Relaxed structures: P-3m1 Ta2C(01-11) on Fd-3m LaPt2(110)

5 cells of Ta2C(01-11) on 2 of LaPt2(110), with [5-4-13] along [1-1-2]; the film is strained by +0.6% and −1.8% in the plane and +0.8% along its normal. The learned potential PET-MAD placed the film on the substrate, for up to three pairs of terminations. DFT then relaxed up to 6 Å on each side of the interface, with the rest of the substrate held and the rest of the film rigid, and the same atoms of each slab alone.

The interface (25 C, 20 La, 40 Pt and 50 Ta atoms), relaxed in r2SCAN+rVV10:
135
Lattice="5.516 7.8008 0 -5.516 7.8008 0 0 0 38.4" pbc="T T F"
La 0.001 2.164 7.23
La -2.762 7.602 7.242
La 2.754 7.602 7.242
La 0.001 9.965 7.23
Pt -1.374 4.871 7.745
Pt 1.381 4.878 7.744
Pt -1.374 12.672 7.745
Pt 1.381 12.679 7.744
Pt -0.001 7.112 8.395
Pt -2.756 10.443 8.393
Pt 2.76 10.443 8.393
Pt -0.001 14.913 8.395
Pt -4.128 8.771 10.043
Pt -1.372 8.783 10.042
Pt 1.388 8.771 10.043
Pt 4.144 8.783 10.042
La 0.007 3.845 10.191
La -2.753 5.903 10.188
La 2.763 5.903 10.188
La 0.007 11.645 10.191
Pt 0.002 6.853 11.46
Pt -2.755 10.697 11.464
Pt 2.761 10.697 11.464
Pt 0.002 14.653 11.46
La 0 1.95 12.842
Pt -1.379 4.875 12.842
Pt 1.379 4.875 12.842
La -2.758 7.801 12.842
La 2.758 7.801 12.842
La 0 9.751 12.842
Pt -1.379 12.676 12.842
Pt 1.379 12.676 12.842
Pt 0 6.826 14.221
Pt -2.758 10.726 14.221
Pt 2.758 10.726 14.221
Pt 0 14.626 14.221
La -0.025 3.903 15.604
La 2.737 5.853 15.554
Pt 4.124 8.745 15.574
Pt -4.146 8.8 15.578
Pt -1.394 8.794 15.557
Pt 1.365 8.761 15.617
La 0.032 11.681 15.618
La -2.784 5.903 15.741
Pt -0.179 6.843 16.944
Pt -2.744 10.702 16.942
Pt 2.796 10.681 16.938
Pt 0.068 14.653 16.929
Pt 1.334 4.919 18.173
Pt -1.365 12.72 18.242
Pt 1.389 12.591 18.359
La 0.048 2.064 18.487
La 2.737 7.569 18.472
La -0.041 9.872 18.527
Pt -1.366 4.737 18.552
La -2.776 7.707 18.804
Pt 2.707 10.346 19.538
Pt 0.139 6.888 19.613
Pt -2.797 10.867 19.58
Pt -0.031 14.665 19.589
Ta -1.295 12.985 21.31
Ta -1.288 3.738 21.411
C 2.807 6.784 21.537
Ta 4.255 8.391 21.466
Ta -1.317 6.752 21.639
C -2.775 8.29 21.625
Ta -1.283 9.853 21.574
C 2.777 9.949 21.626
C -2.768 11.453 21.622
C -2.8 5.242 21.657
Ta 1.309 8.36 21.745
Ta 1.265 2.076 21.839
Ta 1.295 5.248 21.769
Ta 1.252 11.481 21.837
Ta -4.245 6.769 21.881
Ta 2.989 6.785 23.762
Ta 2.976 9.913 23.808
Ta -2.543 11.472 23.804
Ta -2.547 5.203 23.869
C 1.473 5.231 23.943
Ta -2.562 8.339 23.862
C 1.479 8.343 23.947
C 1.457 2.114 23.98
C -4.059 6.776 24.014
C 1.453 11.455 23.975
Ta -0.068 0.545 24.195
Ta -0.056 3.677 24.18
Ta -0.034 6.787 24.19
Ta -0.053 9.886 24.191
Ta -0.071 13.018 24.187
Ta 1.729 5.234 26.144
Ta -3.787 6.794 26.144
Ta 1.729 8.354 26.144
Ta -3.787 9.914 26.144
Ta 1.729 11.474 26.144
C 0.21 0.542 26.355
C 0.21 3.662 26.355
C 0.21 6.782 26.355
C 0.21 9.903 26.355
C 0.21 13.023 26.355
Ta -1.309 2.089 26.57
Ta -1.309 5.209 26.57
Ta 4.207 6.769 26.57
Ta -1.309 8.329 26.57
Ta -1.309 11.45 26.57
Ta 0.472 3.659 28.541
Ta 0.472 6.779 28.541
Ta -5.044 8.34 28.541
Ta 0.472 9.9 28.541
Ta 0.472 13.02 28.541
C -1.04 2.098 28.74
C -1.04 5.218 28.74
C 4.476 6.778 28.74
C -1.04 8.338 28.74
C -1.04 11.459 28.74
Ta -2.552 3.656 28.886
Ta 2.964 5.216 28.886
Ta -2.552 6.776 28.886
Ta 2.964 8.336 28.886
Ta -2.552 9.896 28.886
Ta -0.896 2.095 30.856
Ta -0.896 5.216 30.856
Ta 4.62 6.776 30.856
Ta -0.896 8.336 30.856
Ta -0.896 11.456 30.856
C -2.369 3.657 31.177
Ta 1.712 3.658 31.152
C 3.147 5.218 31.177
C -2.369 6.778 31.177
Ta 1.712 6.778 31.152
Ta -3.804 8.338 31.152
C 3.147 8.338 31.177
C -2.369 9.898 31.177
Ta 1.712 9.898 31.152
Ta 1.712 13.018 31.152

The strained slab of P-3m1 Ta2C(01-11) alone (25 C and 50 Ta atoms), relaxed in r2SCAN+rVV10:
75
Lattice="5.516 7.8008 0 -5.516 7.8008 0 0 0 23.04" pbc="T T F"
Ta -1.333 3.682 6.703
C -2.806 5.241 6.656
Ta -1.333 6.802 6.703
C 2.71 6.802 6.656
C -2.806 8.362 6.656
Ta 4.183 8.362 6.703
Ta -1.333 9.922 6.703
C 2.71 9.922 6.656
C -2.806 11.482 6.656
Ta -1.333 13.043 6.703
Ta 1.256 2.12 7.021
Ta 1.256 5.24 7.021
Ta -4.26 6.8 7.021
Ta 1.256 8.36 7.021
Ta 1.256 11.481 7.021
Ta -2.558 5.24 8.964
Ta 2.958 6.8 8.964
Ta -2.558 8.361 8.964
Ta 2.958 9.921 8.964
Ta -2.558 11.481 8.964
C 1.445 2.119 9.153
C 1.444 5.239 9.153
C -4.072 6.799 9.153
C 1.444 8.359 9.153
C 1.445 11.479 9.153
Ta -0.074 0.557 9.364
Ta -0.074 3.677 9.364
Ta -0.074 6.797 9.364
Ta -0.074 9.918 9.364
Ta -0.074 13.038 9.364
Ta 1.719 5.245 11.308
Ta -3.797 6.806 11.308
Ta 1.719 8.366 11.308
Ta -3.797 9.926 11.308
Ta 1.719 11.486 11.308
C 0.2 0.554 11.519
C 0.2 3.674 11.519
C 0.2 6.794 11.519
C 0.2 9.915 11.519
C 0.2 13.035 11.519
Ta -1.319 2.101 11.734
Ta -1.319 5.221 11.734
Ta 4.197 6.781 11.734
Ta -1.319 8.341 11.734
Ta -1.319 11.461 11.734
Ta 0.462 3.671 13.705
Ta 0.462 6.791 13.705
Ta -5.054 8.351 13.705
Ta 0.462 9.912 13.705
Ta 0.462 13.032 13.705
C -1.05 2.11 13.904
C -1.05 5.23 13.904
C 4.466 6.79 13.904
C -1.05 8.35 13.904
C -1.05 11.47 13.904
Ta -2.562 3.667 14.05
Ta 2.954 5.227 14.05
Ta -2.562 6.788 14.05
Ta 2.954 8.348 14.05
Ta -2.562 9.908 14.05
Ta -0.906 2.107 16.02
Ta -0.905 5.227 16.02
Ta 4.611 6.788 16.02
Ta -0.905 8.348 16.02
Ta -0.905 11.468 16.02
C -2.379 3.669 16.341
Ta 1.702 3.669 16.317
C 3.137 5.229 16.341
C -2.379 6.789 16.341
Ta 1.702 6.79 16.317
Ta -3.814 8.35 16.317
C 3.137 8.35 16.341
C -2.379 9.91 16.341
Ta 1.702 9.91 16.317
Ta 1.702 13.03 16.317

The interface (25 C, 20 La, 40 Pt and 50 Ta atoms), relaxed in r2SCAN+rVV10:
135
Lattice="5.516 7.8008 0 -5.516 7.8008 0 0 0 38.4" pbc="T T F"
Pt -2.754 11.119 6.853
Pt 2.762 11.119 6.853
La -2.759 6.129 7.605
La 2.757 6.129 7.605
La -0.001 3.688 7.695
La -0.001 11.488 7.695
Pt -4.153 8.724 8.259
Pt -1.362 8.726 8.259
Pt 1.363 8.724 8.259
Pt 4.154 8.726 8.259
Pt 0.002 6.496 8.976
Pt 0.002 14.297 8.976
Pt -2.758 10.73 9.436
Pt 2.758 10.73 9.436
Pt -1.373 4.886 10.698
Pt 1.375 4.888 10.699
La -2.758 7.682 10.736
La 2.758 7.682 10.736
Pt -1.373 12.686 10.698
Pt 1.375 12.688 10.699
La -0.002 1.973 10.783
La -0.002 9.774 10.783
Pt 0 6.826 12.107
Pt -2.758 10.726 12.107
Pt 2.758 10.726 12.107
Pt 0 14.626 12.107
La 0 3.9 13.486
La -2.758 5.851 13.486
La 2.758 5.851 13.486
Pt -4.137 8.776 13.486
Pt -1.379 8.776 13.486
Pt 1.379 8.776 13.486
Pt 4.137 8.776 13.486
La 0 11.701 13.486
Pt -2.748 10.772 14.794
Pt 2.757 10.754 14.797
Pt -0.017 6.84 14.877
Pt -0.006 14.647 14.913
Pt -1.389 4.867 16.244
Pt 1.363 4.897 16.209
La -2.775 7.799 16.239
La 2.795 7.778 16.221
La -0.023 9.779 16.222
Pt 1.372 12.662 16.236
La -0.013 1.927 16.309
Pt -1.39 12.679 16.288
Pt -2.926 10.67 17.461
Pt 2.731 10.679 17.481
Pt -0.003 6.812 17.644
Pt 0.101 14.58 17.742
Pt 1.319 8.753 18.926
Pt -1.404 8.878 18.885
Pt 4.114 8.718 18.973
La -0.151 3.755 19.14
La 2.683 6.038 19.066
La -2.619 6.085 19.087
La -0.142 11.721 19.099
Pt -4.153 8.52 19.473
Pt 2.472 10.85 20.084
Pt -2.883 10.86 20.067
Ta 1.013 8.652 21.594
Ta -4.541 7.114 21.731
Ta 1.007 2.346 21.94
C -0.393 3.929 21.948
Ta 1.032 5.547 21.88
C -0.442 7.081 21.912
C -0.384 10.244 21.949
C -0.465 13.365 21.855
C -0.486 0.827 22.032
Ta 1.058 11.85 22.003
Ta -1.882 8.662 22.078
Ta -1.886 5.502 22.219
Ta -1.877 11.819 22.227
Ta 3.583 7.094 22.261
Ta 3.631 10.172 22.272
Ta -0.198 0.825 24.237
Ta -0.21 3.97 24.196
Ta -0.199 7.117 24.161
Ta -0.191 10.193 24.166
Ta -0.21 13.343 24.193
C -1.706 5.538 24.348
C -1.714 8.647 24.292
C 3.785 7.086 24.374
C 3.809 10.205 24.398
C -1.701 11.76 24.382
Ta -3.235 7.093 24.54
Ta 2.27 5.515 24.57
Ta 2.261 8.644 24.569
Ta -3.213 10.195 24.559
Ta 2.282 11.766 24.588
Ta -1.449 2.41 26.52
Ta -1.449 5.53 26.52
Ta 4.067 7.09 26.52
Ta -1.449 8.65 26.52
Ta -1.449 11.771 26.52
C 2.547 5.519 26.731
C -2.969 7.079 26.731
C 2.547 8.639 26.731
C -2.969 10.199 26.731
C 2.547 11.759 26.731
Ta 1.029 3.945 26.946
Ta 1.029 7.066 26.946
Ta -4.487 8.626 26.946
Ta 1.029 10.186 26.946
Ta 1.029 13.306 26.946
Ta -2.706 3.955 28.917
Ta 2.809 5.516 28.917
Ta -2.706 7.076 28.917
Ta 2.809 8.636 28.917
Ta -2.706 10.196 28.917
C 1.298 3.954 29.116
C 1.298 7.075 29.116
C -4.218 8.635 29.116
C 1.298 10.195 29.116
C 1.298 13.315 29.116
Ta -0.214 2.392 29.262
Ta -0.214 5.512 29.262
Ta -0.214 8.632 29.262
Ta -0.214 11.753 29.262
Ta -0.214 14.873 29.262
Ta 1.442 3.952 31.232
Ta 1.442 7.072 31.232
Ta -4.074 8.632 31.232
Ta 1.442 10.193 31.232
Ta 1.442 13.313 31.232
Ta -1.467 3.954 31.528
Ta -1.467 7.074 31.528
Ta 4.049 8.634 31.528
Ta -1.467 10.194 31.528
Ta -1.467 13.315 31.528
C -0.031 2.393 31.553
C -0.031 5.514 31.553
C -0.031 8.634 31.553
C -0.031 11.754 31.553
C -0.031 14.875 31.553

The interface (25 C, 20 La, 40 Pt and 50 Ta atoms), relaxed in r2SCAN+rVV10:
135
Lattice="5.516 7.8008 0 -5.516 7.8008 0 0 0 38.4" pbc="T T F"
Pt -0.005 6.63 7.099
Pt -2.758 10.946 7.109
Pt 2.758 10.946 7.109
Pt -0.005 14.431 7.099
La -0.003 3.678 7.621
La -2.764 6.09 7.615
La 2.752 6.09 7.615
La -0.003 11.479 7.621
Pt -4.138 8.782 8.394
Pt -1.383 8.778 8.395
Pt 1.379 8.782 8.394
Pt 4.133 8.778 8.395
Pt 0.004 6.793 9.699
Pt -2.758 10.754 9.71
Pt 2.758 10.754 9.71
Pt 0.004 14.594 9.699
La -0.004 2.036 10.957
Pt -1.374 4.875 11.033
Pt 1.38 4.877 11.034
La -2.76 7.716 10.957
La 2.756 7.716 10.957
La -0.004 9.837 10.957
Pt -1.374 12.676 11.033
Pt 1.38 12.678 11.034
Pt 0 6.826 12.39
Pt -2.758 10.726 12.39
Pt 2.758 10.726 12.39
Pt 0 14.626 12.39
La 0 3.9 13.769
La -2.758 5.851 13.769
La 2.758 5.851 13.769
Pt -4.137 8.776 13.769
Pt -1.379 8.776 13.769
Pt 1.379 8.776 13.769
Pt 4.137 8.776 13.769
La 0 11.701 13.769
Pt -0.01 6.833 15.124
Pt -2.743 10.752 15.114
Pt 2.742 10.751 15.095
Pt -0.013 14.627 15.176
Pt 1.345 4.873 16.431
La -2.784 7.823 16.434
La -0.023 1.821 16.509
Pt -1.415 4.889 16.465
La 2.779 7.799 16.52
La -0.03 9.703 16.486
Pt -1.384 12.666 16.548
Pt 1.367 12.672 16.53
Pt 2.746 10.635 17.822
Pt 0.035 6.803 17.892
Pt -2.943 10.712 17.87
Pt 0.031 14.578 18.1
La -0.227 3.721 19.016
La 2.638 5.77 19.118
Pt -1.427 8.858 19.084
La 0.167 11.632 19.123
La -2.616 6.197 19.211
Pt 1.385 8.719 19.33
Pt 4.044 8.721 19.491
Pt -4.167 8.866 19.527
Ta -0.018 14.639 21.297
Ta -0.012 8.348 21.479
C -1.49 13.079 21.565
Ta 0.029 2.148 21.668
C -1.431 3.717 21.664
Ta 0.035 5.299 21.723
C -1.486 6.806 21.711
C 4.061 8.372 21.697
C -1.43 9.929 21.734
Ta 2.594 9.968 21.84
Ta 2.58 3.67 21.914
Ta -2.917 8.384 21.92
Ta 0.022 11.521 21.876
Ta -2.948 5.217 22.044
Ta 2.571 6.826 22.006
Ta -1.245 3.687 23.943
Ta -1.241 6.828 23.941
Ta 4.293 8.372 23.905
Ta -1.245 13.076 23.884
Ta -1.244 9.914 23.955
C -2.746 5.251 24.125
C 2.766 6.822 24.1
C -2.762 8.367 24.087
C 2.774 9.922 24.057
C -2.744 11.498 24.078
Ta 1.254 2.124 24.3
Ta 1.248 5.243 24.313
Ta -4.285 6.814 24.293
Ta 1.243 8.384 24.287
Ta 1.257 11.468 24.332
Ta -2.479 5.256 26.256
Ta 3.037 6.817 26.256
Ta -2.479 8.377 26.256
Ta 3.037 9.937 26.256
Ta -2.479 11.497 26.256
C 1.518 5.245 26.467
C -3.998 6.805 26.467
C 1.518 8.365 26.467
C -3.998 9.925 26.467
C 1.518 11.486 26.467
Ta -0.001 0.551 26.682
Ta -0.001 3.672 26.682
Ta -0.001 6.792 26.682
Ta -0.001 9.912 26.682
Ta -0.001 13.033 26.682
Ta 1.78 5.242 28.654
Ta -3.736 6.802 28.654
Ta 1.78 8.362 28.654
Ta -3.736 9.923 28.654
Ta 1.78 11.483 28.654
C 0.268 0.56 28.852
C 0.268 3.681 28.852
C 0.268 6.801 28.852
C 0.268 9.921 28.852
C 0.268 13.042 28.852
Ta -1.244 2.118 28.998
Ta -1.244 5.238 28.998
Ta 4.272 6.799 28.998
Ta -1.244 8.359 28.998
Ta -1.244 11.479 28.998
Ta 0.412 3.678 30.968
Ta 0.412 6.799 30.968
Ta -5.104 8.359 30.968
Ta 0.412 9.919 30.968
Ta 0.412 13.039 30.968
C -1.061 2.12 31.289
Ta -2.497 3.68 31.264
C -1.061 5.24 31.289
Ta 3.019 5.24 31.264
Ta -2.497 6.801 31.264
C 4.455 6.8 31.289
C -1.061 8.361 31.289
Ta 3.019 8.361 31.264
Ta -2.497 9.921 31.264
C -1.061 11.481 31.289
